Relaxed point defects in KPCu2S4 (P3221)

Each is one defect in a periodic cell, named by the atoms that it adds and removes. Nearby atoms may have rearranged, and its site needn't be the most stable one. Unless it was free, the lattice is the bulk crystal's, which may come from another functional.

K in place of one S atom (Cu18K10P9S35, charge -4, atomic moments summing to 0.7 μB), loosely relaxed in r2SCAN:
72
Lattice="9.0497 5.2249 0 0 10.4497 0 0 0 15.104" pbc="T T T"
S 7.451 5.861 0.026
P 2.211 3.786 0.054
P 5.135 8.945 0.147
S 4.247 4.033 0.177
S 1.144 9.355 0.161
S 4.384 10.86 0.221
S 7.186 9.201 0.329
Cu 2.145 7.491 1.082
Cu 5.292 12.692 1.287
Cu 8.302 7.453 1.359
S 7.461 13.231 1.602
S 1.417 2.807 1.716
S 4.335 7.908 1.749
K 5.74 5.258 2.515
K 8.743 10.51 2.508
K 2.546 10.459 2.585
S 1.323 7.719 3.339
S 4.336 2.54 3.39
S 7.371 7.797 3.471
Cu 8.131 13.542 3.804
Cu 2.148 3.117 3.901
Cu 5.124 8.294 3.901
S 7.114 11.646 4.794
S 1.117 1.277 4.932
S 4.132 6.416 4.896
P 2.077 6.741 4.986
P 5.079 11.958 4.991
S 1.288 4.832 5.139
P 8.123 6.754 5.072
S 4.277 10.057 5.139
S 7.334 4.834 5.153
Cu 2.203 10.094 6.205
Cu 8.251 10.093 6.166
Cu 5.278 4.842 6.285
S 4.558 2.642 6.61
S 1.535 7.903 6.56
S 7.637 7.9 6.683
K 7.442 13.149 7.382
K 4.539 8.046 7.494
K 1.619 2.964 7.618
S 8.884 10.602 8.327
S 2.769 10.575 8.375
S 6.026 5.378 8.45
Cu 7.519 7.048 8.918
Cu 1.213 7.137 8.872
Cu 4.391 12.061 8.852
S 9.043 14.209 9.422
S 6.301 8.766 9.795
S 3.648 3.592 9.869
S 3.095 7.177 10.034
S 6.312 12.009 9.99
P 1.446 10.34 10.084
P 7.608 10.388 10.061
S 0.415 1.765 10.169
P 4.892 5.262 10.23
Cu 4.151 9.122 10.514
Cu 7.675 13.594 11.099
Cu 2.682 2.002 11.16
K 1.399 4.977 11.486
S 6.319 4.9 11.806
S 3.71 10.695 12.045
K 7.65 7.82 12.513
K 1.838 8.302 12.497
S 8.388 12.074 12.655
K 5.488 12.707 13.069
S 1.709 2.606 13.558
S 4.691 7.848 13.601
Cu 5.549 5.752 13.844
Cu 2.487 10.923 14.004
Cu 8.172 10.814 14.367
P 8.102 14.317 14.935
S 1.424 5.677 14.958

Cu in place of one S atom (Cu19K9P9S35, charge +1), loosely relaxed in r2SCAN:
72
Lattice="9.0497 5.2249 0 0 10.4497 0 0 0 15.104" pbc="T T T"
P 2.144 3.778 0.025
P 5.12 8.977 0.036
S 4.19 4.001 0.085
S 1.179 9.217 0.103
S 7.176 9.224 0.193
Cu 2.196 7.42 1.207
Cu 8.232 7.41 1.202
Cu 5.223 12.644 1.185
S 1.392 2.732 1.632
S 7.437 13.159 1.606
S 4.384 7.956 1.665
K 5.672 5.228 2.51
K 2.668 10.448 2.512
K 8.726 10.427 2.615
S 1.374 7.722 3.418
S 7.387 7.737 3.399
S 4.398 12.963 3.395
Cu 8.2 13.504 3.849
Cu 2.17 3.054 3.87
Cu 5.177 8.294 3.884
S 1.141 1.197 4.827
S 4.198 6.459 4.917
S 7.21 11.697 4.933
P 2.155 6.711 5.035
P 8.151 6.715 5.01
P 5.158 11.954 5.024
S 7.358 4.817 5.145
S 1.373 4.806 5.207
S 4.354 10.057 5.16
Cu 2.255 10.058 6.116
Cu 5.3 4.844 6.188
Cu 8.333 10.066 6.191
S 1.654 7.897 6.648
S 7.694 7.884 6.655
S 4.656 13.117 6.652
K 1.625 2.705 7.428
K 4.699 8.166 7.549
K 7.713 13.385 7.542
S 6.011 5.438 8.435
S 2.91 10.561 8.421
S 8.951 10.616 8.53
Cu 1.548 7.132 8.846
Cu 4.523 12.146 8.798
Cu 7.535 7.123 8.934
Cu 1.739 4.801 9.522
S 3.544 3.601 9.862
S 0.452 8.791 9.99
S 6.471 8.875 9.978
P 4.823 5.308 10.086
P 1.702 10.427 10.087
S 6.425 12.151 10.105
S 0.442 1.621 10.226
S 3.49 6.89 10.226
P 7.739 10.533 10.352
Cu 7.507 13.886 11.189
Cu 1.941 2.998 11.319
Cu 4.579 8.704 11.281
S 6.013 5.115 11.728
S 2.95 10.303 11.718
K 1.622 7.432 12.577
K 7.689 7.724 12.589
K 4.763 12.717 12.613
S 7.702 13.03 13.444
S 1.577 2.602 13.488
S 4.644 7.821 13.493
Cu 5.311 5.663 13.95
Cu 2.244 10.856 13.922
Cu 8.122 11.098 14.562
S 1.328 5.67 15.033
S 7.402 5.657 14.965
S 4.329 10.874 15.003
P 8.192 14.212 15.082

Cu in place of one S atom (Cu19K9P9S35, charge -1), loosely relaxed in r2SCAN:
72
Lattice="9.0497 5.2249 0 0 10.4497 0 0 0 15.104" pbc="T T T"
P 2.197 3.687 0.025
P 5.226 8.934 0.008
S 4.245 3.931 0.105
S 1.216 9.147 0.115
S 7.275 9.175 0.114
Cu 2.256 7.365 1.247
Cu 8.272 7.361 1.17
Cu 5.257 12.579 1.176
S 7.447 13.134 1.603
S 1.413 2.699 1.667
S 4.444 7.951 1.658
K 5.698 5.217 2.488
K 2.674 10.442 2.504
K 8.722 10.437 2.522
S 1.384 7.74 3.414
S 7.433 7.726 3.391
S 4.402 12.948 3.367
Cu 8.199 13.495 3.836
Cu 2.188 3.061 3.852
Cu 5.213 8.29 3.882
S 1.184 1.232 4.911
S 4.202 6.456 4.896
S 7.197 11.678 4.888
P 2.155 6.722 5.036
P 8.188 6.727 5.029
P 5.152 11.958 5.008
S 1.358 4.818 5.138
S 7.385 4.822 5.114
S 4.347 10.055 5.151
Cu 5.333 4.871 6.204
Cu 2.254 10.056 6.193
Cu 8.326 10.086 6.196
S 4.644 2.693 6.613
S 1.691 7.856 6.683
S 7.699 7.872 6.665
K 7.724 13.404 7.515
K 1.62 2.967 7.59
K 4.689 8.174 7.566
S 5.975 5.426 8.437
S 2.882 10.622 8.423
S 8.917 10.652 8.375
Cu 4.409 12.288 8.798
Cu 1.457 6.958 9.007
Cu 7.561 7.083 8.988
S 6.467 8.874 9.934
S 3.444 3.62 9.964
S 0.443 8.795 10.003
S 6.327 12.229 9.982
P 4.709 5.241 10.068
P 1.677 10.457 10.1
P 7.665 10.622 10.075
S 3.481 6.897 10.185
S 0.502 1.707 10.258
Cu 4.588 8.687 11.212
Cu 7.488 13.843 11.19
Cu 1.696 3.434 11.44
Cu 0.043 5.092 11.685
S 5.981 5.087 11.695
S 2.97 10.282 11.704
K 1.756 7.463 12.612
K 7.727 7.578 12.573
K 4.732 12.714 12.55
S 7.77 12.912 13.419
S 1.7 2.477 13.542
S 4.718 7.788 13.474
Cu 5.324 5.59 13.916
Cu 2.325 10.77 13.967
Cu 8.453 10.785 13.996
S 7.428 5.585 14.945
S 4.423 10.823 14.981
S 1.437 5.606 15.064
P 8.221 14.123 15.057

Cu in place of one S atom (Cu19K9P9S35, charge -3), loosely relaxed in r2SCAN:
72
Lattice="9.0497 5.2249 0 0 10.4497 0 0 0 15.104" pbc="T T T"
P 2.23 3.753 0.016
S 4.273 3.958 0.081
P 5.135 8.932 0.073
S 1.187 9.299 0.167
S 7.181 9.13 0.31
Cu 5.34 12.593 1.099
Cu 2.205 7.501 1.188
Cu 8.303 7.338 1.251
S 7.501 13.164 1.546
S 1.443 2.714 1.616
S 4.396 7.972 1.74
K 5.728 5.232 2.497
K 2.714 10.471 2.538
K 8.759 10.476 2.542
S 4.486 12.957 3.332
S 1.4 7.784 3.375
S 7.454 7.768 3.373
Cu 2.308 3.066 3.76
Cu 8.2 13.583 3.75
Cu 5.248 8.371 3.903
S 1.219 1.296 4.86
S 4.319 6.517 4.917
S 7.277 11.752 4.858
S 1.535 4.838 4.961
P 2.259 6.782 4.974
P 8.219 6.801 5.018
P 5.245 12.019 5.006
S 7.439 4.88 5.11
S 4.42 10.132 5.181
Cu 8.511 10.09 5.964
Cu 2.304 10.158 6.197
Cu 5.424 4.918 6.281
S 1.832 7.935 6.582
S 7.751 7.977 6.588
S 4.742 13.172 6.635
K 1.7 3.007 7.5
K 7.88 13.48 7.509
K 4.755 8.344 7.719
S 0.071 5.564 7.984
S 6.122 5.616 8.518
S 2.731 10.569 8.454
Cu 4.323 12.081 8.811
Cu 1.658 6.631 9.079
Cu 7.392 7.348 9.403
S 6.327 12.18 9.788
S 3.631 3.628 9.867
Cu 0.123 4.566 9.911
S 0.538 8.406 10.026
P 4.876 5.227 10.136
S 0.406 2.429 10.205
P 1.36 10.343 10.153
S 3.485 6.772 10.359
S 6.149 9.007 10.441
P 7.409 10.686 10.764
Cu 7.524 13.702 11.036
Cu 1.931 3.487 11.365
Cu 4.247 8.601 11.481
S 2.792 10.27 11.739
S 6.161 4.981 11.765
K 4.661 12.66 12.446
K 1.471 7.468 12.686
K 7.749 7.637 12.675
S 7.431 11.711 12.651
S 1.682 2.679 13.454
S 4.602 7.721 13.607
Cu 5.434 5.617 13.934
Cu 2.223 10.837 13.882
Cu 8.368 10.662 14.321
P 8.186 14.158 14.886
S 7.452 5.678 15.047
S 4.375 10.836 14.994
S 1.432 5.665 15.082

Cu in place of one S atom (Cu19K9P9S35, charge -2, atomic moments summing to 0.5 μB), loosely relaxed in r2SCAN:
72
Lattice="9.0497 5.2249 0 0 10.4497 0 0 0 15.104" pbc="T T T"
P 2.25 3.743 0.008
S 7.397 5.846 0.048
P 5.168 8.988 0.048
S 4.298 3.96 0.062
S 1.129 9.284 0.129
S 7.195 9.205 0.305
Cu 2.167 7.507 1.189
Cu 5.326 12.62 1.152
Cu 8.304 7.446 1.343
S 7.473 13.208 1.607
S 1.45 2.763 1.661
S 4.375 7.966 1.667
K 5.694 5.229 2.508
K 2.638 10.473 2.504
K 8.756 10.506 2.544
S 1.372 7.763 3.428
S 4.41 12.938 3.355
S 7.419 7.794 3.476
Cu 8.168 13.537 3.8
Cu 2.22 3.083 3.859
Cu 5.176 8.302 3.869
S 1.176 1.257 4.916
S 4.203 6.457 4.9
S 7.195 11.693 4.89
P 2.153 6.734 5.032
P 5.151 11.96 4.997
S 1.37 4.821 5.131
S 7.392 4.839 5.141
P 8.178 6.748 5.068
S 4.337 10.059 5.157
Cu 5.334 4.872 6.198
Cu 2.238 10.061 6.183
Cu 8.322 10.087 6.167
S 4.643 2.699 6.594
S 1.704 7.851 6.688
S 7.712 7.872 6.718
K 7.754 13.38 7.502
K 1.658 2.941 7.584
K 4.679 8.131 7.573
S 8.997 10.614 8.308
S 2.886 10.602 8.392
S 5.98 5.369 8.45
Cu 4.445 12.219 8.746
Cu 7.578 6.976 8.979
Cu 1.517 6.894 9.09
S 6.383 12.059 9.837
S 6.477 8.757 9.909
S 3.498 3.547 9.976
S 0.475 8.76 9.973
P 7.742 10.448 9.987
P 4.767 5.159 10.121
P 1.687 10.43 10.071
S 0.477 1.658 10.241
S 3.51 6.813 10.265
Cu 7.502 13.671 11.113
Cu 4.573 8.67 11.207
Cu 1.494 3.537 11.285
S 6.077 4.984 11.723
S 2.976 10.299 11.673
Cu 8.87 10.496 11.811
K 4.824 12.64 12.521
K 7.737 7.617 12.63
K 1.73 7.587 12.681
S 7.83 12.141 12.853
S 1.717 2.609 13.47
S 4.719 7.852 13.48
Cu 5.415 5.694 13.949
Cu 2.251 10.847 13.947
Cu 8.415 10.691 14.344
S 4.367 10.876 15.01
P 8.058 14.304 14.955
S 1.489 5.652 15.06

Cu in place of one P atom (Cu19K9P8S36, charge -4), loosely relaxed in r2SCAN:
72
Lattice="9.0497 5.2249 0 0 10.4497 0 0 0 15.104" pbc="T T T"
P 5.195 8.929 0.006
P 8.208 14.177 0.031
S 4.212 3.963 0.127
S 1.193 9.234 0.123
S 7.25 9.195 0.104
Cu 2.197 7.406 1.173
Cu 8.273 7.382 1.164
Cu 5.259 12.589 1.243
S 1.403 2.75 1.648
S 4.403 7.926 1.652
S 7.431 13.186 1.696
K 5.679 5.22 2.51
K 2.659 10.446 2.51
K 8.711 10.446 2.512
S 7.425 7.714 3.344
S 1.39 7.706 3.399
S 4.396 12.972 3.391
Cu 5.23 8.281 3.809
Cu 2.17 3.043 3.893
Cu 8.237 13.499 3.897
S 1.196 1.185 4.881
S 4.203 6.455 4.889
S 7.243 11.666 4.922
P 8.204 6.716 4.997
S 4.409 10.045 5.031
P 5.19 11.962 5.021
S 7.378 4.814 5.115
P 2.15 6.724 5.068
S 1.363 4.789 5.169
Cu 5.329 4.867 6.199
Cu 8.351 10.021 6.239
Cu 2.412 10.128 6.241
S 7.702 7.83 6.629
S 4.722 13.141 6.624
S 1.694 7.871 6.682
K 4.696 8.163 7.549
K 1.653 2.733 7.631
K 7.718 13.388 7.613
S 3.152 10.583 8.282
S 5.941 5.431 8.429
S 8.93 10.549 8.437
Cu 4.565 12.161 8.914
Cu 1.397 6.975 9.042
Cu 7.548 6.997 9.009
S 3.48 3.566 9.962
S 0.38 8.723 9.957
S 6.426 8.81 9.972
P 4.682 5.226 10.079
P 7.652 10.447 10.079
Cu 1.797 10.481 10.068
S 0.375 1.757 10.174
S 3.445 6.871 10.196
S 6.417 12.078 10.199
Cu 1.417 3.482 11.095
Cu 4.56 8.736 11.234
Cu 7.587 13.851 11.169
S 5.98 5.037 11.696
S 8.952 10.367 11.706
S 3.146 10.325 11.854
K 7.723 7.509 12.519
K 1.641 7.728 12.496
K 4.692 12.738 12.587
S 1.679 2.599 13.44
S 4.708 7.751 13.512
S 7.674 13.056 13.508
Cu 5.326 5.58 13.909
Cu 2.405 10.841 13.884
Cu 8.342 10.882 13.899
S 7.396 5.627 15.013
S 1.38 5.662 14.965
P 2.158 3.731 15.067
S 4.418 10.844 15.096

Cu in place of one P atom (Cu19K9P8S36, charge -3, atomic moments summing to 0.9 μB), loosely relaxed in r2SCAN:
72
Lattice="9.0497 5.2249 0 0 10.4497 0 0 0 15.104" pbc="T T T"
P 5.197 8.928 0.006
P 8.2 14.171 0.025
S 4.213 3.958 0.116
S 1.186 9.213 0.133
S 7.249 9.189 0.107
Cu 2.209 7.396 1.176
Cu 8.273 7.378 1.166
Cu 5.26 12.6 1.22
S 1.406 2.745 1.643
S 4.414 7.924 1.65
S 7.439 13.185 1.687
K 5.681 5.22 2.508
K 2.665 10.445 2.506
K 8.714 10.447 2.512
S 1.401 7.707 3.403
S 7.431 7.715 3.357
S 4.403 12.974 3.384
Cu 5.231 8.284 3.813
Cu 2.175 3.05 3.885
Cu 8.248 13.504 3.895
S 1.184 1.2 4.869
S 4.207 6.462 4.89
S 7.245 11.677 4.92
P 8.198 6.724 5.004
S 4.409 10.053 5.037
P 5.192 11.964 5.014
S 7.39 4.82 5.126
P 2.158 6.732 5.067
S 1.369 4.805 5.175
Cu 5.332 4.869 6.191
Cu 8.354 10.036 6.242
Cu 2.404 10.138 6.234
S 7.694 7.853 6.626
S 4.72 13.144 6.619
S 1.69 7.894 6.668
K 4.691 8.16 7.536
K 1.65 2.754 7.609
K 7.714 13.396 7.591
S 3.159 10.593 8.283
S 5.929 5.424 8.429
S 8.974 10.596 8.446
Cu 4.576 12.184 8.907
Cu 7.503 7 9.002
Cu 1.395 7.057 9.099
S 3.474 3.559 9.953
S 0.333 8.8 9.977
S 6.439 8.834 9.952
P 4.673 5.225 10.075
Cu 1.792 10.479 10.069
P 7.692 10.452 10.077
S 0.33 1.706 10.156
S 3.454 6.88 10.208
S 6.446 12.083 10.202
Cu 1.429 3.405 11.097
Cu 4.576 8.719 11.245
Cu 7.552 13.863 11.193
S 5.961 5.043 11.693
S 8.987 10.324 11.7
S 3.132 10.286 11.856
K 7.713 7.507 12.533
K 1.638 7.685 12.518
K 4.68 12.723 12.583
S 1.669 2.565 13.465
S 4.708 7.746 13.512
S 7.662 13.031 13.511
Cu 5.326 5.578 13.917
Cu 2.392 10.816 13.893
Cu 8.347 10.863 13.9
S 1.384 5.646 14.962
S 7.4 5.62 15
P 2.162 3.722 15.072
S 4.422 10.839 15.079

P in place of one Cu atom (Cu17K9P10S36, charge +2), loosely relaxed in r2SCAN:
72
Lattice="9.0497 5.2249 0 0 10.4497 0 0 0 15.104" pbc="T T T"
S 4.147 3.909 0.008
P 5.117 8.948 0.016
P 8.16 14.17 0.006
P 2.112 3.772 0.088
S 1.157 9.179 0.109
S 7.164 9.2 0.137
Cu 2.192 7.423 1.221
Cu 8.2 7.401 1.192
Cu 5.217 12.623 1.18
S 7.42 13.147 1.628
S 1.374 2.721 1.665
S 4.392 7.95 1.658
K 5.664 5.211 2.496
K 2.678 10.446 2.512
K 8.699 10.445 2.541
S 1.393 7.739 3.415
S 7.421 7.739 3.401
S 4.419 12.953 3.371
Cu 2.228 3.072 3.915
Cu 5.207 8.28 3.881
Cu 8.229 13.523 3.853
S 1.204 1.24 4.883
S 4.218 6.454 4.902
S 7.241 11.695 4.884
P 2.18 6.73 5.034
P 8.206 6.727 5.012
P 5.198 11.946 4.995
S 7.403 4.833 5.136
S 4.392 10.052 5.144
S 1.375 4.833 5.161
Cu 2.309 10.074 6.13
Cu 5.354 4.874 6.205
Cu 8.352 10.103 6.156
S 7.751 7.934 6.64
S 4.73 13.114 6.625
S 1.7 7.901 6.674
K 1.709 2.913 7.504
K 4.714 8.146 7.515
K 7.765 13.366 7.511
S 6.165 5.465 8.404
S 2.997 10.69 8.438
S 0.032 5.364 8.493
Cu 7.595 7.163 8.848
Cu 4.733 12.204 8.793
Cu 1.574 7.062 8.895
S 3.716 3.589 9.653
S 6.49 8.823 9.947
S 0.519 8.907 9.938
P 4.863 5.213 9.971
P 7.752 10.433 10.027
P 1.876 10.431 10.111
S 3.541 6.815 10.174
S 6.599 12.104 10.208
S 0.47 1.735 10.392
Cu 4.573 8.572 11.276
Cu 7.654 13.901 11.258
P 1.444 3.306 11.592
S 6.018 5.038 11.672
S 3.067 10.277 11.741
S 8.899 10.186 11.851
K 1.658 7.488 12.544
K 4.669 12.783 12.495
K 7.469 7.522 12.618
S 4.578 7.766 13.5
S 7.672 13.004 13.455
S 1.317 2.398 13.626
Cu 5.244 5.59 13.925
Cu 2.259 10.763 13.918
Cu 8.222 10.868 14.053
S 4.355 10.859 14.946
S 1.337 5.643 15
S 7.347 5.606 14.972

P in place of one Cu atom (Cu17K9P10S36, charge +1, atomic moments summing to 0.6 μB), loosely relaxed in r2SCAN:
72
Lattice="9.0497 5.2249 0 0 10.4497 0 0 0 15.104" pbc="T T T"
P 5.141 8.936 0.02
P 8.156 14.193 0.005
P 2.096 3.724 0.063
S 1.154 9.17 0.136
S 7.177 9.208 0.148
Cu 2.174 7.392 1.196
Cu 8.208 7.405 1.205
Cu 5.205 12.627 1.18
S 7.402 13.175 1.63
S 1.372 2.732 1.696
S 4.377 7.942 1.653
K 5.653 5.216 2.485
K 2.668 10.448 2.511
K 8.693 10.455 2.531
S 1.394 7.73 3.406
S 7.411 7.747 3.41
S 4.407 12.956 3.368
Cu 8.223 13.51 3.841
Cu 2.219 3.07 3.918
Cu 5.189 8.274 3.876
S 1.202 1.233 4.897
S 4.212 6.442 4.9
S 7.232 11.684 4.885
P 2.174 6.728 5.034
P 8.205 6.733 5.018
P 5.19 11.951 4.987
S 7.407 4.833 5.118
S 4.378 10.057 5.136
S 1.369 4.833 5.159
Cu 5.376 4.868 6.211
Cu 2.309 10.071 6.173
Cu 8.355 10.107 6.193
S 4.7 13.125 6.602
S 1.706 7.889 6.674
S 7.75 7.921 6.653
K 1.678 2.913 7.524
K 4.723 8.153 7.51
K 7.766 13.368 7.497
S 6.174 5.47 8.4
S 2.977 10.661 8.441
S 9.028 10.605 8.487
Cu 4.658 12.226 8.757
Cu 1.552 7.02 8.914
Cu 7.582 7.175 8.905
S 3.688 3.66 9.607
S 6.481 8.87 9.934
P 4.855 5.256 9.964
S 0.512 8.846 9.956
P 1.859 10.375 10.126
P 7.728 10.509 10.093
S 6.517 12.167 10.101
S 3.545 6.857 10.154
S 0.573 1.692 10.418
Cu 7.585 13.903 11.221
Cu 4.593 8.599 11.261
P 1.761 2.989 11.613
S 6.01 5.082 11.671
S 3.064 10.244 11.755
S 8.82 10.393 11.799
K 4.737 12.732 12.497
K 1.675 7.479 12.564
K 7.538 7.624 12.578
S 4.615 7.769 13.497
S 7.673 13.059 13.459
S 1.326 2.297 13.697
Cu 5.286 5.604 13.921
Cu 2.31 10.721 13.988
Cu 8.176 10.889 14.006
S 1.306 5.598 14.97
S 7.369 5.641 14.98
S 4.387 10.847 14.965
S 4.139 3.9 15.096
